Relaxed structures from a DFT study of these cases:
- tetrakis(dimethylamido)hafnium adsorbed on a full inhibitor layer of aniline (bound by aniline → aniline*; 1.8 per nm²) on bare Pt(111)
- the reaction [C6H6N]H* + Hf(NMe2)4 → [C6H6N]Hf(NMe2)3* + HNMe2 (Hf(NMe2)4 = tetrakis(dimethylamido)hafnium) at a full inhibitor layer of aniline (bound by aniline → aniline*; 1.8 per nm²) on bare Pt(111)
- the reaction Hf(NMe2)4 → C8H23HfN4* + H* (by C-H scission; Hf(NMe2)4 = tetrakis(dimethylamido)hafnium) at a full inhibitor layer of aniline (bound by aniline → aniline*; 1.8 per nm²) on bare Pt(111)
- the reaction Hf(NMe2)4 → Hf(NMe2)3* + NMe2* (Hf(NMe2)4 = tetrakis(dimethylamido)hafnium) at a full inhibitor layer of aniline (bound by aniline → aniline*; 1.8 per nm²) on bare Pt(111)
- tetrakis(dimethylamido)hafnium adsorbed on a full inhibitor layer of aniline (bound by aniline → aniline*; 1.8 per nm²), less one molecule per cell, on bare Pt(111)
- the reaction Hf(NMe2)4 → C8H23HfN4* + H* (by C-H scission; Hf(NMe2)4 = tetrakis(dimethylamido)hafnium) at a full inhibitor layer of aniline (bound by aniline → aniline*; 1.8 per nm²), less one molecule per cell, on bare Pt(111)

They can include metastable forms and reference structures, such as a clean host or a free molecule. Learned potentials proposed many of the starting structures, and made any amorphous part.

A slab (C26H45HfN7Pt100), relaxed in r2SCAN+rVV10 with the first 50 atoms held:
179
Lattice="13.878 0 0 -6.939 12.0187 0 0 0 27.5" pbc="T T F"
Pt 0 1.602 6
Pt 2.776 1.602 6
Pt 5.551 1.602 6
Pt 8.327 1.602 6
Pt 11.102 1.602 6
Pt -1.388 4.006 6
Pt 1.388 4.006 6
Pt 4.163 4.006 6
Pt 6.939 4.006 6
Pt 9.715 4.006 6
Pt -2.776 6.41 6
Pt 0 6.41 6
Pt 2.776 6.41 6
Pt 5.551 6.41 6
Pt 8.327 6.41 6
Pt -4.163 8.814 6
Pt -1.388 8.814 6
Pt 1.388 8.814 6
Pt 4.163 8.814 6
Pt 6.939 8.814 6
Pt -5.551 11.217 6
Pt -2.776 11.217 6
Pt 0 11.217 6
Pt 2.776 11.217 6
Pt 5.551 11.217 6
Pt 1.388 0.801 8.266
Pt 4.163 0.801 8.266
Pt 6.939 0.801 8.266
Pt 9.715 0.801 8.266
Pt 12.49 0.801 8.266
Pt 0 3.205 8.266
Pt 2.776 3.205 8.266
Pt 5.551 3.205 8.266
Pt 8.327 3.205 8.266
Pt 11.102 3.205 8.266
Pt -1.388 5.609 8.266
Pt 1.388 5.609 8.266
Pt 4.163 5.609 8.266
Pt 6.939 5.609 8.266
Pt 9.715 5.609 8.266
Pt -2.776 8.012 8.266
Pt 0 8.012 8.266
Pt 2.776 8.012 8.266
Pt 5.551 8.012 8.266
Pt 8.327 8.012 8.266
Pt -4.163 10.416 8.266
Pt -1.388 10.416 8.266
Pt 1.388 10.416 8.266
Pt 4.163 10.416 8.266
Pt 6.939 10.416 8.266
Pt 11.078 0.014 10.538
Pt -1.377 2.403 10.466
Pt 1.435 2.36 10.531
Pt 6.942 2.37 10.508
Pt 9.734 2.481 10.53
Pt 0.03 4.785 10.467
Pt 2.804 4.763 10.503
Pt 5.52 4.788 10.516
Pt 8.342 4.834 10.536
Pt -1.404 7.208 10.518
Pt 1.388 7.22 10.494
Pt 4.156 7.245 10.523
Pt 6.953 7.183 10.528
Pt -5.526 9.585 10.516
Pt 0.008 9.616 10.509
Pt 5.532 9.603 10.511
Pt 6.945 12.003 10.47
Pt 2.825 0.009 10.561
Pt 4.205 2.352 10.562
Pt -2.77 4.848 10.559
Pt -4.157 7.223 10.554
Pt 2.768 9.634 10.564
Pt -2.794 9.665 10.586
Pt -1.318 11.995 10.625
Pt 1.422 12.012 10.575
Pt 6.929 3.99 12.702
Pt 2.769 6.317 12.729
Pt -1.375 8.81 12.738
Pt -5.578 11.146 12.723
Pt -0.036 1.599 12.783
Pt 8.428 1.693 12.765
Pt 11.162 1.696 12.802
Pt -1.327 3.982 12.756
Pt 1.362 3.988 12.784
Pt 0.036 6.323 12.78
Pt 5.464 6.398 12.781
Pt 1.359 8.675 12.824
Pt 6.873 8.836 12.758
Pt 5.617 11.252 12.76
Pt 2.682 1.547 12.902
Pt 5.715 1.516 12.924
Pt 4.147 3.936 12.902
Pt -2.677 6.424 12.893
Pt 8.186 6.411 12.894
Pt 4.134 8.835 12.914
Pt 2.891 11.357 12.933
Pt 9.752 4.069 12.968
Pt -4.156 8.776 12.95
Pt 0.141 11.079 12.975
Pt -2.743 11.206 13.004
C 4.211 0.103 14.94
C 2.902 2.288 14.931
C 5.367 2.377 14.932
C 4.111 3.128 14.867
C 9.648 4.871 14.942
C 8.434 5.704 14.933
C -2.939 7.055 14.937
C 8.467 7.128 14.927
C -4.158 7.895 14.892
C 1.141 9.056 14.917
C 3.648 9.302 14.944
C 0.909 10.523 14.904
C 2.955 0.863 15.009
C 5.414 0.955 14.969
C 3.43 10.76 14.955
C 2.128 11.336 14.977
H 0.981 0.525 15.12
C -2.99 5.638 15.129
H 6.252 2.918 15.248
H 7.512 5.221 15.239
H 7.571 7.658 15.232
C 2.445 8.511 15.163
H 8.965 0.345 15.312
H 1.988 2.759 15.28
H -2.041 7.549 15.3
H 0.314 8.461 15.296
H -5.052 11.206 15.287
H 4.268 11.37 15.279
H 6.321 0.513 15.357
H -0.533 2.29 15.412
H -1.879 4.001 15.486
H 4.076 4.016 15.502
H 1.788 6.641 15.521
H 3.46 6.808 15.474
H 4.512 8.97 15.518
N 1.837 0.173 15.558
H 9.585 3.989 15.58
H -1.033 5.435 15.55
H -4.136 8.755 15.566
H 0.107 10.825 15.579
H -2.696 11.272 15.624
N -1.932 4.992 15.696
N 2.574 7.263 15.669
H 6.752 10.658 16.057
H 13.036 0.801 16.307
C -0.666 1.875 16.437
H 0.863 4.121 16.7
H 7.134 9.062 16.702
H 12.275 2.293 16.844
C 6.817 10.08 16.984
N 0.456 2.128 17.304
H 5.792 9.987 17.385
H 5.151 1.983 17.637
C 0.608 3.528 17.602
H -1.574 11.502 17.647
N -6.158 10.666 17.946
Hf 1.582 0.546 18.021
H -0.317 3.964 18.012
N 3.63 0.597 18.137
H 3.625 2.697 18.174
H -2.965 10.548 18.201
C 4.31 1.856 18.336
H 1.401 3.681 18.338
C -2.429 11.492 18.345
H 8.22 8.82 18.854
C 7.827 9.815 19.118
H 4.715 1.953 19.356
H -2.001 11.483 19.361
H 6.853 9.659 19.607
H -0.72 1.516 19.686
H -5.379 10.254 19.859
N 1.295 1.013 20.009
C -0.013 1.384 20.509
H 3.216 0.588 20.732
C 2.224 0.852 21.103
H 0.021 2.33 21.074
H 13.454 0.621 21.189
H 2.319 1.776 21.697
H 1.905 0.062 21.804

A slab (C26H45HfN7Pt100), relaxed in r2SCAN+rVV10 with the first 50 atoms held:
179
Lattice="13.878 0 0 -6.939 12.0187 0 0 0 27.5" pbc="T T F"
Pt 0 1.602 6
Pt 2.776 1.602 6
Pt 5.551 1.602 6
Pt 8.327 1.602 6
Pt 11.102 1.602 6
Pt -1.388 4.006 6
Pt 1.388 4.006 6
Pt 4.163 4.006 6
Pt 6.939 4.006 6
Pt 9.715 4.006 6
Pt -2.776 6.41 6
Pt 0 6.41 6
Pt 2.776 6.41 6
Pt 5.551 6.41 6
Pt 8.327 6.41 6
Pt -4.163 8.814 6
Pt -1.388 8.814 6
Pt 1.388 8.814 6
Pt 4.163 8.814 6
Pt 6.939 8.814 6
Pt -5.551 11.217 6
Pt -2.776 11.217 6
Pt 0 11.217 6
Pt 2.776 11.217 6
Pt 5.551 11.217 6
Pt 1.388 0.801 8.266
Pt 4.163 0.801 8.266
Pt 6.939 0.801 8.266
Pt 9.715 0.801 8.266
Pt 12.49 0.801 8.266
Pt 0 3.205 8.266
Pt 2.776 3.205 8.266
Pt 5.551 3.205 8.266
Pt 8.327 3.205 8.266
Pt 11.102 3.205 8.266
Pt -1.388 5.609 8.266
Pt 1.388 5.609 8.266
Pt 4.163 5.609 8.266
Pt 6.939 5.609 8.266
Pt 9.715 5.609 8.266
Pt -2.776 8.012 8.266
Pt 0 8.012 8.266
Pt 2.776 8.012 8.266
Pt 5.551 8.012 8.266
Pt 8.327 8.012 8.266
Pt -4.163 10.416 8.266
Pt -1.388 10.416 8.266
Pt 1.388 10.416 8.266
Pt 4.163 10.416 8.266
Pt 6.939 10.416 8.266
Pt 11.078 0.014 10.537
Pt -1.377 2.403 10.467
Pt 1.436 2.36 10.532
Pt 6.942 2.37 10.508
Pt 9.734 2.481 10.529
Pt 0.03 4.784 10.467
Pt 2.805 4.762 10.503
Pt 5.522 4.789 10.516
Pt 8.342 4.834 10.536
Pt -1.405 7.208 10.519
Pt 1.388 7.221 10.493
Pt 4.157 7.245 10.522
Pt 6.955 7.184 10.528
Pt -5.525 9.585 10.517
Pt 0.008 9.616 10.509
Pt 5.533 9.604 10.511
Pt 6.946 12.003 10.47
Pt 2.826 0.008 10.561
Pt 4.206 2.351 10.562
Pt -2.771 4.847 10.561
Pt -4.156 7.222 10.556
Pt 2.768 9.634 10.563
Pt -2.794 9.664 10.586
Pt -1.319 11.995 10.625
Pt 1.422 12.012 10.575
Pt 6.93 3.992 12.702
Pt 2.771 6.318 12.726
Pt -1.376 8.809 12.739
Pt -5.578 11.147 12.726
Pt -0.035 1.599 12.784
Pt 8.429 1.694 12.764
Pt 11.163 1.697 12.802
Pt -1.325 3.981 12.758
Pt 1.364 3.987 12.784
Pt 0.038 6.323 12.779
Pt 5.465 6.398 12.78
Pt 1.361 8.676 12.823
Pt 6.873 8.837 12.759
Pt 5.617 11.253 12.76
Pt 2.683 1.548 12.903
Pt 5.715 1.518 12.925
Pt 4.149 3.937 12.902
Pt -2.674 6.423 12.896
Pt 8.187 6.413 12.894
Pt -4.156 8.776 12.95
Pt 4.136 8.836 12.912
Pt 2.891 11.357 12.933
Pt 9.751 4.07 12.968
Pt 0.14 11.08 12.975
Pt -2.742 11.205 13.006
C 4.211 0.104 14.941
C 2.903 2.29 14.93
C 5.369 2.378 14.932
C 4.113 3.13 14.867
C 9.648 4.873 14.94
C 8.433 5.707 14.933
C -2.942 7.06 14.94
C 8.465 7.13 14.927
C -4.16 7.898 14.893
C 1.136 9.058 14.916
C 3.643 9.297 14.942
C 0.906 10.525 14.903
C 2.955 0.865 15.01
C 5.415 0.956 14.97
C 3.428 10.756 14.956
C 2.128 11.336 14.975
H 0.981 0.527 15.123
C -2.99 5.641 15.127
H 6.254 2.919 15.249
H 7.511 5.223 15.238
H 7.569 7.661 15.232
C 2.438 8.509 15.158
H 8.966 0.345 15.311
H 1.99 2.762 15.277
H -2.045 7.554 15.305
H 0.307 8.464 15.293
H -5.051 11.209 15.293
H 4.267 11.364 15.28
H 6.321 0.514 15.357
H -0.553 2.278 15.425
H -1.878 4.005 15.482
H 4.078 4.017 15.502
H 1.777 6.639 15.513
H 3.448 6.802 15.464
H 4.506 8.963 15.517
N 1.837 0.177 15.561
H 9.585 3.993 15.581
H -1.035 5.439 15.558
H -4.14 8.76 15.565
H 0.107 10.829 15.581
H -2.696 11.274 15.626
N -1.934 4.995 15.699
N 2.565 7.259 15.663
H 6.764 10.661 16.058
H 13.031 0.806 16.356
C -0.667 1.883 16.459
H 0.865 4.126 16.633
H 7.138 9.071 16.723
H 12.284 2.312 16.878
C 6.819 10.091 16.991
N 0.474 2.15 17.298
H 5.79 10.004 17.383
C 0.64 3.556 17.558
H -1.575 11.475 17.639
H 5.169 1.96 17.664
Hf 1.585 0.563 18.023
H -0.268 4.005 17.989
N -6.164 10.686 17.955
N 3.636 0.577 18.137
H 3.656 2.675 18.236
H -2.983 10.524 18.152
H 1.46 3.723 18.261
C -2.439 11.457 18.326
C 4.332 1.822 18.366
H 8.2 8.848 18.886
C 7.808 9.847 19.137
H -2.022 11.418 19.346
H 4.746 1.884 19.385
H 6.829 9.7 19.619
H -0.648 1.758 19.697
H -5.403 10.291 19.879
N 1.311 1.066 20.006
C 0.049 1.561 20.515
H 3.19 0.465 20.72
C 2.229 0.823 21.094
H 0.18 2.499 21.079
H -0.428 0.843 21.202
H 2.413 1.736 21.683
H 1.841 0.069 21.8

A slab (C26H45HfN7Pt100), relaxed in r2SCAN+rVV10 with the first 50 atoms held:
179
Lattice="13.878 0 0 -6.939 12.0187 0 0 0 27.5" pbc="T T F"
Pt 0 1.602 6
Pt 2.776 1.602 6
Pt 5.551 1.602 6
Pt 8.327 1.602 6
Pt 11.102 1.602 6
Pt -1.388 4.006 6
Pt 1.388 4.006 6
Pt 4.163 4.006 6
Pt 6.939 4.006 6
Pt 9.715 4.006 6
Pt -2.776 6.41 6
Pt 0 6.41 6
Pt 2.776 6.41 6
Pt 5.551 6.41 6
Pt 8.327 6.41 6
Pt -4.163 8.814 6
Pt -1.388 8.814 6
Pt 1.388 8.814 6
Pt 4.163 8.814 6
Pt 6.939 8.814 6
Pt -5.551 11.217 6
Pt -2.776 11.217 6
Pt 0 11.217 6
Pt 2.776 11.217 6
Pt 5.551 11.217 6
Pt 1.388 0.801 8.266
Pt 4.163 0.801 8.266
Pt 6.939 0.801 8.266
Pt 9.715 0.801 8.266
Pt 12.49 0.801 8.266
Pt 0 3.205 8.266
Pt 2.776 3.205 8.266
Pt 5.551 3.205 8.266
Pt 8.327 3.205 8.266
Pt 11.102 3.205 8.266
Pt -1.388 5.609 8.266
Pt 1.388 5.609 8.266
Pt 4.163 5.609 8.266
Pt 6.939 5.609 8.266
Pt 9.715 5.609 8.266
Pt -2.776 8.012 8.266
Pt 0 8.012 8.266
Pt 2.776 8.012 8.266
Pt 5.551 8.012 8.266
Pt 8.327 8.012 8.266
Pt -4.163 10.416 8.266
Pt -1.388 10.416 8.266
Pt 1.388 10.416 8.266
Pt 4.163 10.416 8.266
Pt 6.939 10.416 8.266
Pt 0 0.016 10.518
Pt 6.949 2.381 10.481
Pt 9.766 2.484 10.526
Pt 2.779 4.733 10.509
Pt 0.024 4.764 10.472
Pt 5.501 4.789 10.505
Pt 8.344 4.836 10.523
Pt -4.166 7.224 10.547
Pt -1.407 7.198 10.515
Pt 1.387 7.207 10.488
Pt 4.149 7.243 10.515
Pt 6.939 7.191 10.517
Pt -5.537 9.602 10.509
Pt 0.011 9.608 10.5
Pt 5.525 9.626 10.503
Pt 11.081 0.035 10.555
Pt 1.399 2.329 10.598
Pt 4.184 2.343 10.553
Pt -1.356 2.372 10.564
Pt -2.757 4.84 10.561
Pt 2.771 9.635 10.556
Pt -2.798 9.659 10.578
Pt -4.121 12.017 10.566
Pt -1.316 11.995 10.594
Pt 1.426 12.011 10.564
Pt 8.415 1.701 12.723
Pt 6.912 4.005 12.682
Pt 2.757 6.297 12.719
Pt -1.373 8.8 12.725
Pt 6.858 8.847 12.74
Pt -5.602 11.162 12.73
Pt -1.34 3.988 12.766
Pt 1.346 3.973 12.817
Pt 0.019 6.312 12.778
Pt 5.442 6.39 12.772
Pt 1.355 8.651 12.813
Pt 5.611 11.26 12.765
Pt 2.661 1.536 12.917
Pt 5.737 1.516 12.864
Pt 11.113 1.717 12.913
Pt 4.133 3.915 12.891
Pt 9.709 4.119 12.95
Pt -2.704 6.45 12.893
Pt 8.155 6.434 12.87
Pt -4.171 8.809 12.925
Pt 4.123 8.818 12.899
Pt 0.157 11.06 12.946
Pt 2.89 11.335 12.916
Pt -2.691 11.202 12.975
Pt -0.061 1.614 13.243
H 10.813 1.765 14.431
C 4.189 3.081 14.843
H 1.256 0.068 14.917
C 4.425 0.07 14.925
C 5.588 0.973 14.924
C 3.022 2.181 14.923
C 5.475 2.39 14.886
C 9.584 4.933 14.923
C 8.367 5.759 14.918
C -3.01 7.126 14.927
C 8.398 7.182 14.897
C -4.229 7.958 14.869
C 1.117 9.03 14.907
C 3.623 9.261 14.931
C 0.893 10.496 14.887
C 3.412 10.72 14.945
C 3.143 0.759 15.009
C 2.115 11.303 14.964
C -3.06 5.709 15.096
C 2.416 8.476 15.145
H 6.348 2.969 15.167
H 7.444 5.277 15.22
H 7.497 7.712 15.187
H 8.957 0.312 15.298
H 6.529 0.578 15.278
H 2.104 2.611 15.285
H -2.116 7.619 15.298
H 0.284 8.436 15.277
H 4.252 11.324 15.272
C -0.484 1.599 15.426
H 12.469 2.173 15.378
H -1.933 4.092 15.408
H 3.421 6.765 15.427
H -4.605 11.003 15.438
H 13.17 0.53 15.518
H 4.119 3.961 15.486
H -1.109 5.522 15.502
H 1.753 6.605 15.47
H 4.484 8.922 15.505
N -4.866 11.982 15.539
H 9.532 4.055 15.568
N 2.54 7.221 15.645
H -4.218 8.806 15.558
H 0.087 10.805 15.555
H -2.424 11.231 15.597
H 0.563 4.021 15.651
N -1.999 5.069 15.678
H 7.074 10.29 15.934
N 0.413 2.045 16.371
C 0.446 3.474 16.605
H 7.416 8.924 17.01
C 6.967 9.929 16.963
H -0.464 3.825 17.103
H 5.887 9.798 17.149
H 1.289 3.733 17.251
H 4.896 2.086 17.602
Hf 1.377 0.687 17.713
H 3.357 2.891 17.943
N 7.565 10.815 17.935
H -1.86 11.65 18.047
N 3.335 0.812 18.256
C 4.022 2.083 18.271
H 12.542 1.548 18.486
H -3.288 10.8 18.671
C -2.749 11.751 18.692
H 4.377 2.345 19.28
C 7.402 10.279 19.275
N 0.576 1.624 19.365
C -0.852 1.859 19.418
H 7.896 9.301 19.376
H 6.341 10.136 19.531
H -1.089 2.924 19.574
H -2.382 11.909 19.718
H -6.045 10.953 20.019
H 12.55 1.301 20.24
H 2.284 1.847 20.552
C 1.212 2.045 20.59
H 1.067 3.121 20.78
H 0.802 1.514 21.466

A slab (C26H45HfN7Pt100), relaxed in r2SCAN+rVV10 with the first 50 atoms held:
179
Lattice="13.878 0 0 -6.939 12.0187 0 0 0 27.5" pbc="T T F"
Pt 0 1.602 6
Pt 2.776 1.602 6
Pt 5.551 1.602 6
Pt 8.327 1.602 6
Pt 11.102 1.602 6
Pt -1.388 4.006 6
Pt 1.388 4.006 6
Pt 4.163 4.006 6
Pt 6.939 4.006 6
Pt 9.715 4.006 6
Pt -2.776 6.41 6
Pt 0 6.41 6
Pt 2.776 6.41 6
Pt 5.551 6.41 6
Pt 8.327 6.41 6
Pt -4.163 8.814 6
Pt -1.388 8.814 6
Pt 1.388 8.814 6
Pt 4.163 8.814 6
Pt 6.939 8.814 6
Pt -5.551 11.217 6
Pt -2.776 11.217 6
Pt 0 11.217 6
Pt 2.776 11.217 6
Pt 5.551 11.217 6
Pt 1.388 0.801 8.266
Pt 4.163 0.801 8.266
Pt 6.939 0.801 8.266
Pt 9.715 0.801 8.266
Pt 12.49 0.801 8.266
Pt 0 3.205 8.266
Pt 2.776 3.205 8.266
Pt 5.551 3.205 8.266
Pt 8.327 3.205 8.266
Pt 11.102 3.205 8.266
Pt -1.388 5.609 8.266
Pt 1.388 5.609 8.266
Pt 4.163 5.609 8.266
Pt 6.939 5.609 8.266
Pt 9.715 5.609 8.266
Pt -2.776 8.012 8.266
Pt 0 8.012 8.266
Pt 2.776 8.012 8.266
Pt 5.551 8.012 8.266
Pt 8.327 8.012 8.266
Pt -4.163 10.416 8.266
Pt -1.388 10.416 8.266
Pt 1.388 10.416 8.266
Pt 4.163 10.416 8.266
Pt 6.939 10.416 8.266
Pt -1.365 2.388 10.496
Pt 6.947 2.373 10.499
Pt 9.754 2.475 10.532
Pt 0.032 4.778 10.465
Pt 2.796 4.751 10.502
Pt 5.519 4.789 10.511
Pt 8.351 4.829 10.534
Pt -1.405 7.203 10.52
Pt 1.391 7.218 10.489
Pt 4.163 7.245 10.518
Pt 6.956 7.18 10.524
Pt -5.528 9.583 10.503
Pt 0.011 9.614 10.504
Pt 5.532 9.613 10.514
Pt 6.941 12.011 10.495
Pt 2.827 0.002 10.562
Pt 11.083 0.016 10.553
Pt 1.418 2.341 10.56
Pt 4.196 2.35 10.558
Pt -2.76 4.843 10.561
Pt -4.153 7.218 10.554
Pt 2.771 9.633 10.563
Pt -2.791 9.662 10.584
Pt -1.318 11.998 10.615
Pt 1.426 12.013 10.572
Pt 6.929 3.995 12.697
Pt 2.777 6.314 12.717
Pt -1.372 8.801 12.733
Pt -5.565 11.125 12.713
Pt 8.42 1.701 12.758
Pt -1.323 3.992 12.751
Pt 1.366 3.988 12.795
Pt 0.04 6.321 12.775
Pt 5.468 6.391 12.784
Pt 1.362 8.666 12.824
Pt 6.876 8.815 12.753
Pt 5.619 11.192 12.797
Pt 2.702 1.531 12.907
Pt 5.72 1.519 12.905
Pt -0.004 1.612 12.923
Pt 11.116 1.722 12.856
Pt 4.151 3.941 12.89
Pt -2.682 6.43 12.909
Pt 8.186 6.406 12.889
Pt -4.164 8.782 12.933
Pt 4.131 8.817 12.916
Pt 2.866 11.34 12.929
Pt 9.746 4.08 12.973
Pt 0.128 11.075 12.958
Pt -2.718 11.195 13.01
H 12.448 0.806 13.693
C 4.273 0.109 14.941
C 2.943 2.289 14.927
C 5.403 2.402 14.915
C 4.141 3.145 14.857
C 9.698 4.922 14.929
C 8.458 5.714 14.934
C 8.441 7.137 14.917
C -4.211 7.951 14.89
C 1.077 9.054 14.918
C 3.585 9.27 14.936
C 0.857 10.52 14.896
H 1.059 0.458 14.959
C 3.012 0.863 14.981
C 5.466 0.979 14.956
C -2.971 7.159 14.952
C 3.378 10.73 14.955
C 2.084 11.321 14.972
H -1.69 4.216 15.129
C -2.957 5.736 15.058
C 2.372 8.489 15.134
H 2.014 2.759 15.231
H 6.289 2.953 15.211
H 7.553 5.199 15.239
H 7.523 7.635 15.207
H -4.962 11.183 15.214
H 8.93 0.333 15.301
H 6.385 0.553 15.333
H -2.083 7.681 15.295
H 0.241 8.46 15.278
H 4.219 11.328 15.287
H -1.002 5.653 15.43
H 1.71 6.617 15.406
H 3.367 6.771 15.373
N 1.875 0.143 15.511
H 4.103 4.034 15.49
H 4.435 8.924 15.523
H 9.686 4.054 15.591
N -1.844 5.109 15.612
N 2.493 7.223 15.631
H -4.227 8.816 15.558
H 0.053 10.83 15.565
H -2.629 11.293 15.646
H 13.069 0.675 15.844
H 12.389 2.394 15.863
H 6.806 10.459 15.881
C -0.701 1.709 16.163
H 6.979 8.903 16.682
H 1.097 3.957 16.767
C 6.754 9.964 16.857
N 0.263 2.041 16.951
H 5.71 10.014 17.206
H -0.592 3.947 17.307
C 0.365 3.429 17.389
H 4.84 1.88 17.494
Hf 1.509 0.387 17.837
N 7.669 10.536 17.826
H 3.261 2.527 17.945
H -1.646 11.455 17.945
C 4.029 1.79 18.23
N 3.472 0.454 18.262
H 0.714 3.446 18.422
H -2.957 10.478 18.631
C -2.5 11.47 18.64
H 8.067 8.728 18.845
H 12.701 0.526 19.043
C 7.7 9.744 19.045
H 4.42 2.099 19.21
H 6.701 9.654 19.498
N 0.773 1.041 19.648
H -2.096 11.653 19.646
H -5.519 10.201 19.787
C 13.217 1.055 19.851
H -1.069 2.079 19.891
H 2.537 1.609 20.622
H 12.939 0.561 20.794
C 1.456 1.654 20.763
H 1.172 2.711 20.899
H 1.219 1.143 21.709

A slab (C18H21N3Pt100), relaxed in r2SCAN+rVV10 with the first 50 atoms held:
142
Lattice="13.878 0 0 -6.939 12.0187 0 0 0 22.5" pbc="T T F"
Pt 0 1.602 6
Pt 2.776 1.602 6
Pt 5.551 1.602 6
Pt 8.327 1.602 6
Pt 11.102 1.602 6
Pt -1.388 4.006 6
Pt 1.388 4.006 6
Pt 4.163 4.006 6
Pt 6.939 4.006 6
Pt 9.715 4.006 6
Pt -2.776 6.41 6
Pt 0 6.41 6
Pt 2.776 6.41 6
Pt 5.551 6.41 6
Pt 8.327 6.41 6
Pt -4.163 8.814 6
Pt -1.388 8.814 6
Pt 1.388 8.814 6
Pt 4.163 8.814 6
Pt 6.939 8.814 6
Pt -5.551 11.217 6
Pt -2.776 11.217 6
Pt 0 11.217 6
Pt 2.776 11.217 6
Pt 5.551 11.217 6
Pt 1.388 0.801 8.266
Pt 4.163 0.801 8.266
Pt 6.939 0.801 8.266
Pt 9.715 0.801 8.266
Pt 12.49 0.801 8.266
Pt 0 3.205 8.266
Pt 2.776 3.205 8.266
Pt 5.551 3.205 8.266
Pt 8.327 3.205 8.266
Pt 11.102 3.205 8.266
Pt -1.388 5.609 8.266
Pt 1.388 5.609 8.266
Pt 4.163 5.609 8.266
Pt 6.939 5.609 8.266
Pt 9.715 5.609 8.266
Pt -2.776 8.012 8.266
Pt 0 8.012 8.266
Pt 2.776 8.012 8.266
Pt 5.551 8.012 8.266
Pt 8.327 8.012 8.266
Pt -4.163 10.416 8.266
Pt -1.388 10.416 8.266
Pt 1.388 10.416 8.266
Pt 4.163 10.416 8.266
Pt 6.939 10.416 8.266
Pt -1.37 2.404 10.464
Pt 1.436 2.364 10.527
Pt 6.953 2.359 10.5
Pt 9.727 2.474 10.515
Pt -2.773 4.849 10.537
Pt 0.04 4.791 10.468
Pt 2.826 4.759 10.531
Pt 5.54 4.779 10.491
Pt 8.341 4.85 10.534
Pt -1.403 7.213 10.517
Pt 1.404 7.188 10.475
Pt 4.167 7.233 10.521
Pt -0.006 9.602 10.461
Pt 2.801 9.612 10.529
Pt -1.377 12.005 10.543
Pt 1.456 12 10.528
Pt 4.19 12.011 10.542
Pt 6.926 11.98 10.533
Pt 2.785 0.001 10.555
Pt 4.199 2.36 10.561
Pt -4.155 7.227 10.574
Pt 6.967 7.213 10.604
Pt 5.56 9.598 10.556
Pt 8.327 9.562 10.592
Pt -2.818 9.652 10.603
Pt 11.123 1.687 12.749
Pt -1.325 4 12.726
Pt 6.96 3.974 12.694
Pt 5.469 6.307 12.745
Pt 1.339 8.746 12.736
Pt 0.082 11.14 12.749
Pt -5.529 11.172 12.746
Pt 8.439 1.595 12.77
Pt -0.007 1.657 12.785
Pt 1.368 4.006 12.791
Pt 2.74 6.309 12.785
Pt 0.06 6.379 12.779
Pt -1.341 8.837 12.771
Pt 5.718 1.534 12.874
Pt 2.7 1.586 12.916
Pt 4.156 3.913 12.939
Pt 9.758 4.039 12.914
Pt -2.646 6.427 12.873
Pt 4.048 8.689 12.896
Pt 2.787 11.189 12.899
Pt 5.569 11.344 12.905
Pt 8.187 6.422 12.955
Pt -4.141 8.743 13.027
Pt 6.807 8.874 12.978
Pt -2.753 11.202 12.969
C 4.316 0.026 14.93
C 5.53 0.86 14.917
C 5.493 2.285 14.909
C 4.239 3.053 14.883
C 9.772 4.764 14.911
C -2.831 6.961 14.943
C -4.057 7.791 14.94
C 3.518 9.274 14.924
C 6.052 9.317 14.933
C 3.401 10.743 14.871
C 4.673 11.457 14.939
C 3.024 2.217 14.958
C 8.556 5.584 14.956
C 8.58 7.003 14.997
C 5.921 10.783 14.951
C 3.083 0.8 15.127
C -2.87 5.537 15.1
C 4.769 8.599 15.068
H 6.452 0.375 15.219
H 11.583 0.48 15.24
H 6.393 2.814 15.205
H 2.13 2.709 15.333
H 7.649 5.079 15.276
H 5.56 6.769 15.29
H -1.925 7.451 15.289
H 2.634 8.734 15.251
H 6.775 11.327 15.32
H -1.726 3.904 15.355
H 7.711 7.493 15.405
H -5.003 11.21 15.423
H 4.225 3.928 15.536
H 9.729 3.861 15.521
H -0.902 5.351 15.484
H 3.931 6.834 15.511
H 2.598 11.161 15.478
N -1.791 4.883 15.621
H -4.023 8.635 15.633
H 6.801 8.97 15.645
H -2.556 11.173 15.581
N 2.039 0.154 15.735
H 1.165 0.66 15.657
N 4.799 7.344 15.651
